Relaxed structures: amorphous Zr83W17 oxide

A learned potential made each cell by melting and quenching, and DFT then relaxed it at 0 K.

A cell of the glass, with its volume free (O67W5Zr26), relaxed in r2SCAN+rVV10:
98
Lattice="10.7239 0 0 0 10.7239 0 0 0 10.7239" pbc="T T T"
O 2.451 0.128 0.033
Zr 3.364 7.041 0.022
O 4.449 8.923 0.041
O 9.932 0.266 0.084
Zr 7.698 4.082 0.13
O 9.816 7.504 0.183
O 0.692 2.398 0.387
W 4.486 0.086 0.457
W 4.422 3.745 0.745
O 6.264 10.673 0.702
O 4.367 5.534 0.987
O 1.524 5.854 1.12
Zr 8.147 0.324 1.242
O 8.376 2.355 1.157
Zr 8.008 7.397 1.152
Zr 0.874 0.681 1.425
O 6.186 3.541 1.551
Zr 0.64 7.586 1.639
O 8.086 5.447 1.817
O 6.057 7.547 2.023
O 4.033 0.414 2.133
O 8.31 9.251 2.118
O 3.357 7.854 2.16
O 3.698 3.161 2.263
O 0.646 9.489 2.452
O 9.762 0.756 2.751
O 9.618 7.312 2.796
O 7.018 0.864 2.911
O 1.479 1.754 3.022
Zr 7.506 2.849 3.095
W 4.796 7.802 3.261
O 9.51 3.631 3.487
O 1.345 7.032 3.728
Zr 9.604 9.57 3.707
Zr 8.853 5.63 3.781
Zr 3.348 2.121 4.035
O 5.572 2.522 4.233
O 7.138 4.556 4.215
O 4.808 6.276 4.157
O 5.668 9.097 4.236
Zr 10.575 2.06 4.354
Zr 6.323 0.571 4.797
O 7.745 6.955 4.805
O 3.177 8.689 4.758
O 4.215 0.528 5.029
O 8.048 1.953 4.984
O 3.506 3.859 5.005
O 7.96 9.928 4.966
O 10.362 0.254 5.162
Zr 5.357 4.442 5.207
W 1.537 7.952 5.223
O 10.471 8.486 5.327
O 1.727 1.973 5.463
O 10.175 5.65 5.451
Zr 7.187 8.349 5.985
O 10.101 2.979 6.261
O 2.023 6.86 6.516
Zr 3.65 9.955 6.499
O 1.626 9.604 6.578
O 1.458 4.46 6.8
O 4.924 5.764 6.805
O 6.337 1.137 6.875
O 5.478 9.094 6.872
Zr 8.019 2.457 6.963
W 10.303 4.785 6.998
Zr 10.244 10.206 7.048
O 6.132 3.591 7.084
O 8.62 9.014 7.345
Zr 1.824 2.367 7.401
O 8.44 4.529 7.371
O 3.408 0.973 7.613
Zr 3.086 5.437 7.621
O 9.141 1.01 7.848
O 7.098 7.234 7.804
O 3.536 3.441 7.952
O 10.26 6.134 8.216
Zr 6.377 5.381 8.312
O 0.83 0.749 8.389
Zr 5.092 1.983 8.372
O 3.397 8.861 8.366
O 0.375 3.393 8.632
O 10.709 8.891 8.652
Zr 9.002 7.692 8.943
Zr 5.629 8.692 8.946
O 5.267 10.721 9.113
O 7.897 2.653 9.242
O 4.839 6.725 9.231
Zr 1.776 9.675 9.171
O 2.249 5.866 9.355
Zr 9.864 2.023 9.671
O 5.686 4.045 9.766
O 7.693 5.944 9.919
O 7.447 8.56 10.112
O 4.647 1.88 10.539
O 2.892 3.644 10.5
O 9.715 4.163 10.542
Zr 0.978 4.428 10.52
O 1.721 8.3 10.713

A cell of the glass, with its volume free (O70W6Zr26), relaxed in r2SCAN+rVV10:
102
Lattice="11.1826 0 0 0 11.1826 0 0 0 11.1826" pbc="T T T"
O 4.463 3.642 0.048
O 6.679 1.883 0.091
O 9.505 9.243 0.143
Zr 3.192 10.735 0.08
Zr 1.869 7.688 0.229
O 7.848 4.085 0.31
W 8.38 5.861 0.504
O 10.466 0.663 0.556
Zr 8.776 1.883 0.571
Zr 0.937 1.986 0.552
O 10.38 3.184 0.717
O 5.087 10.972 0.817
O 3.1 6.173 0.92
O 1.422 9.646 0.925
O 7.799 0.001 1.056
Zr 5.972 3.429 1.159
O 2.773 1.204 1.263
W 8.106 9.251 1.281
O 2.009 3.866 1.416
O 8.007 7.45 1.569
O 9.248 5.42 2.059
O 1.099 7.39 2.152
O 5.19 2.102 2.553
O 8.483 2.582 2.623
Zr 10.277 3.768 2.628
O 6.224 4.974 2.595
Zr 5.888 0.103 2.685
Zr 2.194 5.65 2.747
O 9.566 9.589 2.674
O 0.715 2.247 2.809
Zr 3.103 2.434 2.814
O 7.111 9.567 2.941
Zr 0.379 9.125 3.138
O 3.735 4.315 3.282
O 0.365 5.059 3.448
O 4.271 10.543 3.419
O 1.176 10.865 3.505
O 3.78 6.765 3.707
W 5.182 5.574 3.972
O 7.179 0.619 4.277
O 2.718 1.455 4.484
Zr 8.589 10.141 4.519
O 9.763 0.658 4.592
O 6.199 6.958 4.589
O 1.783 8.683 4.622
Zr 0.536 1.408 4.702
O 10.211 3.154 4.669
Zr 8.328 2.219 4.787
Zr 2.917 10.535 4.869
O 10.379 9.048 4.981
O 1.964 5.691 5.107
O 5.154 4.633 5.473
Zr 0.223 4.73 5.563
O 7.822 3.973 5.719
O 3.964 8.92 5.798
O 9.705 5.741 5.892
Zr 2.57 7.347 5.936
O 7.209 9.334 5.922
O 1.171 2.943 6.017
O 1.136 11.007 6.119
Zr 5.675 8.059 6.242
O 4.335 0.1 6.399
O 8.313 1.601 6.844
Zr 11.174 9.491 6.825
O 9.242 10.44 6.767
O 4.277 6.615 6.865
O 7.531 6.974 6.948
W 8.215 5.279 7.003
O 4.748 2.751 7.198
O 1.13 7.781 7.284
O 0.617 4.996 7.624
Zr 4.75 4.785 7.692
W 4.447 1.109 7.85
Zr 8.095 8.995 7.808
O 10.718 1.937 7.898
O 6.704 4.717 8.015
O 9.833 8.081 8.018
W 9.297 0.853 8.141
Zr 1.376 3.017 8.099
O 2.693 1.478 8.221
O 9.336 5.142 8.379
O 6.036 8.476 8.377
O 6.157 1.084 8.571
O 3.029 4.16 8.56
O 10.719 10.682 8.625
Zr 11.079 6.565 8.799
O 8.033 10.55 9.077
O 4.426 6.004 9.53
O 4.311 11.107 9.562
O 8.809 1.668 9.691
O 0.593 8.39 9.917
Zr 5.346 7.636 10.111
O 1.312 3.189 10.159
O 1.32 6.047 10.187
Zr 6.373 0.083 10.337
O 1.531 0.413 10.396
Zr 2.822 4.65 10.633
O 9.683 6.321 10.593
Zr 11.175 10.233 10.563
O 6.784 6.42 10.889
O 3.654 8.636 10.86
O 6.737 9.133 11.117

A cell of the glass, with its volume free (O67W5Zr26), relaxed in r2SCAN+rVV10:
98
Lattice="10.7882 0 0 0 10.7882 0 0 0 10.7882" pbc="T T T"
Zr 3.341 1.631 0.182
O 9.243 9.035 0.51
O 10.608 6.407 0.588
O 5.089 1.134 0.824
O 4.033 8.035 0.763
W 8.922 2.434 0.867
O 1.613 0.974 1.028
O 0.016 3.409 0.993
O 5.887 4.309 1.06
O 7.418 7.146 1.141
Zr 10.78 10.486 1.085
O 1.964 5.307 1.261
O 6.509 9.404 1.419
O 8.486 4.033 1.593
O 1.793 9.152 1.625
Zr 3.846 4.563 1.731
O 7.763 1.51 1.959
O 3.056 2.729 2.031
O 10.089 1.381 2.148
Zr 7.13 5.464 2.179
W 0.289 5.972 2.35
Zr 5.899 0.506 2.514
Zr 5.178 8.169 2.53
O 5.03 6.095 2.554
Zr 8.362 8.658 2.571
Zr 1.12 2.322 2.679
O 10.028 9.795 2.846
O 9.32 6.205 2.906
O 4.303 9.96 3.002
O 1.087 7.284 3.181
O 0.597 4.478 3.362
O 6.876 7.488 3.559
O 7.479 10.225 3.572
O 1.594 0.35 3.668
O 5.255 1.842 3.798
O 3.672 4.471 3.847
Zr 2.296 9.177 3.759
Zr 9.078 0.748 3.929
O 3.843 7.738 4.135
O 6.898 4.956 4.202
O 10.486 2.233 4.348
O 9.2 8.1 4.531
O 1.919 2.743 4.657
Zr 4.764 5.87 4.844
O 7.857 1.893 4.929
Zr 3.924 2.657 4.967
Zr 8.083 6.512 5.113
Zr 0.207 4.075 5.437
O 1.272 9.018 5.429
O 10.091 10.768 5.567
Zr 1.107 1.003 5.651
O 9.033 4.589 5.653
O 5.233 3.963 5.799
O 3.256 0.762 5.906
Zr 7.184 3.4 5.914
O 6.272 6.85 6.083
O 0.983 5.768 6.177
Zr 10.04 8.821 6.195
O 3.727 6.496 6.586
O 8.025 9.611 6.732
O 0.234 2.644 6.834
O 9.001 6.92 6.827
O 2.951 3.326 6.859
O 6.451 1.637 7.17
Zr 5.103 7.96 7.381
O 5.382 9.993 7.351
Zr 1.877 6.885 7.554
W 7.35 0.166 7.736
Zr 3.433 10.739 7.744
O 1.354 0.499 7.757
O 7.512 4.054 7.823
O 3.157 8.692 7.761
O 0.324 8.323 7.858
O 8.952 0.973 7.993
O 4.96 4.415 8.369
Zr 8.83 5.501 8.382
W 3.368 3.608 8.54
Zr 10.752 1.807 8.676
O 3.892 1.744 8.817
O 2.344 5.154 8.812
O 0.011 6.054 8.88
O 9.983 3.729 9.218
O 8.613 7.585 9.197
O 5.737 7.682 9.192
O 7.093 10.331 9.419
O 1.687 2.816 9.552
Zr 6.369 3.925 9.826
Zr 10.468 7.925 9.815
O 1.987 7.431 9.851
O 7.593 5.379 9.98
O 3.378 10.312 10.015
Zr 0.758 4.634 10.231
O 0.828 9.616 10.182
O 7.686 2.461 10.306
Zr 7.178 8.448 10.348
O 9.931 1.146 10.504
O 3.932 3.637 10.543
W 2.611 8.849 10.777

A cell of the glass, with its volume free (O70W6Zr26), relaxed in r2SCAN+rVV10:
102
Lattice="10.8045 0 0 0 10.8045 0 0 0 10.8045" pbc="T T T"
O 0.508 2.728 0.123
W 9.652 3.405 0.086
Zr 8.163 6.332 0.123
O 5.571 9.625 0.204
O 2.954 3.852 0.284
O 4.7 1.185 0.545
Zr 6.7 0.459 0.582
O 8.648 9.522 0.729
O 8.28 4.409 1.069
Zr 5.176 7.63 1.095
O 3.646 6.165 1.347
O 9.109 2.113 1.463
O 5.153 3.679 1.549
Zr 3.376 10.761 1.518
O 9.294 7.095 1.635
O 3.385 8.685 1.807
O 6.697 6.275 1.867
O 2.608 1.731 2.135
Zr 1.932 7.244 2.148
W 9.426 8.822 2.203
Zr 3.178 3.708 2.302
O 0.417 8.624 2.298
O 7.268 0.416 2.536
Zr 6.756 4.228 2.503
O 1.53 5.197 2.578
O 9.89 10.713 2.833
O 5.522 8.221 3.032
O 4.797 10.684 3.005
W 8.89 1.383 3.182
O 2.306 10.288 3.408
O 7.241 2.58 3.609
O 8.336 8.563 3.65
O 1.567 3.104 3.79
O 4.385 2.45 3.914
O 2.645 7.335 3.953
O 9.858 2.56 4.126
O 5.753 5.036 4.059
Zr 3.868 9.03 4.132
Zr 6.52 6.951 4.213
Zr 5.974 0.874 4.306
Zr 2.512 1.264 4.294
O 3.283 4.766 4.409
O 8.345 5.67 4.368
O 0.054 6.161 4.414
W 1.423 4.814 4.512
O 8.486 0.586 4.936
O 6.322 9.945 5.295
O 3.845 0.027 5.418
O 0.826 0.65 5.444
O 4.915 7.501 5.361
W 9.408 6.637 5.508
Zr 4.876 3.687 5.56
O 10.066 8.425 5.649
O 0.488 3.721 5.867
O 7.72 7.489 5.891
Zr 8.132 9.564 5.979
O 2.357 8.599 6.068
O 5.675 1.871 6.182
Zr 10.066 1.931 6.178
O 3.086 2.425 6.208
O 1.82 5.596 6.222
O 6.492 4.769 6.492
Zr 0.773 9.719 6.492
Zr 3.413 6.907 6.559
O 8.397 2.415 7.004
O 3.997 4.819 7.135
O 9.877 5.986 7.097
O 9.669 10.576 7.203
Zr 4.023 0.738 7.336
Zr 1.966 3.711 7.403
O 0.555 2.249 7.898
O 5.374 6.961 7.909
O 7.563 9.132 7.939
O 1.988 10.726 7.932
O 4.076 9.37 7.988
W 5.988 5.232 8.161
O 0.455 8.608 8.35
O 5.724 3.267 8.442
O 2.432 6.99 8.366
O 5.66 0.415 8.485
Zr 7.202 1.84 8.471
O 3.201 2.186 8.862
O 1.493 4.835 9.019
O 7.522 5.364 9.039
Zr 0.23 6.572 9.005
Zr 5.787 8.918 8.992
Zr 2.455 8.958 9.178
Zr 9.292 9.62 9.223
O 8.998 2.708 9.459
Zr 1.296 1.278 9.552
O 7.868 0.233 9.695
O 9.361 7.576 9.701
O 4.868 5.081 9.777
O 10.652 0.046 9.907
O 4.004 7.827 10.11
Zr 3.012 5.812 10.183
Zr 4.702 2.939 10.299
O 10.003 5.146 10.291
O 6.635 7.5 10.354
O 6.702 2.329 10.528
O 2.416 10.507 10.521
O 1.383 7.123 10.69
